Relaxed crystal structures

Ca2PdH4 (I4/mmm), relaxed in r2SCAN+rVV10:
{"group": "I4/mmm", "cell": {"a": 3.525, "c": 13.74}, "sites": [["Ca", "4e", 0, 0, 0.3492], ["Pd", "2a", 0, 0, 0], ["H", "4d", 0, 0.5, 0.25], ["H", "4e", 0, 0, 0.1204]]}

Cs2PdCl4 (I4/mmm), relaxed in r2SCAN+rVV10:
{"group": "I4/mmm", "cell": {"a": 7.373, "c": 9.277}, "sites": [["Cs", "4d", 0, 0.5, 0.25], ["Pd", "2a", 0, 0, 0], ["Cl", "8h", 0.2224, 0.2224, 0]]}

Cs2PdBr4 (I4/mmm), relaxed in r2SCAN+rVV10:
{"group": "I4/mmm", "cell": {"a": 7.677, "c": 9.683}, "sites": [["Cs", "4d", 0, 0.5, 0.25], ["Pd", "2a", 0, 0, 0], ["Br", "8h", 0.2265, 0.2265, 0]]}

CaPd2Ge2 (I4/mmm), relaxed in r2SCAN+rVV10:
{"group": "I4/mmm", "cell": {"a": 4.283, "c": 10.094}, "sites": [["Ca", "2a", 0, 0, 0], ["Pd", "4d", 0, 0.5, 0.25], ["Ge", "4e", 0, 0, 0.3769]]}

Rb3Sr2Pd6Ge6 (I4/mmm), relaxed in r2SCAN+rVV10:
{"group": "I4/mmm", "cell": {"a": 4.399, "c": 49.196}, "sites": [["Rb", "2a", 0, 0, 0], ["Rb", "4e", 0, 0, 0.4134], ["Sr", "4e", 0, 0, 0.1989], ["Pd", "8g", 0, 0.5, 0.147], ["Pd", "4d", 0, 0.5, 0.25], ["Ge", "4e", 0, 0, 0.1233], ["Ge", "4e", 0, 0, 0.3289], ["Ge", "4e", 0, 0, 0.2752]]}

Rb2PdBr4 (I4/mmm), relaxed in r2SCAN+rVV10:
{"group": "I4/mmm", "cell": {"a": 7.49, "c": 8.972}, "sites": [["Rb", "4d", 0, 0.5, 0.25], ["Pd", "2a", 0, 0, 0], ["Br", "8h", 0.232, 0.232, 0]]}

Cs2PdBr4 (P42/mnm), relaxed in r2SCAN+rVV10:
{"group": "P4_2/mnm", "cell": {"a": 7.23, "c": 10.722}, "sites": [["Cs", "4d", 0, 0.5, 0.25], ["Pd", "2a", 0, 0, 0], ["Br", "4e", 0, 0, 0.2288], ["Br", "4f", 0.2403, 0.2403, 0]]}
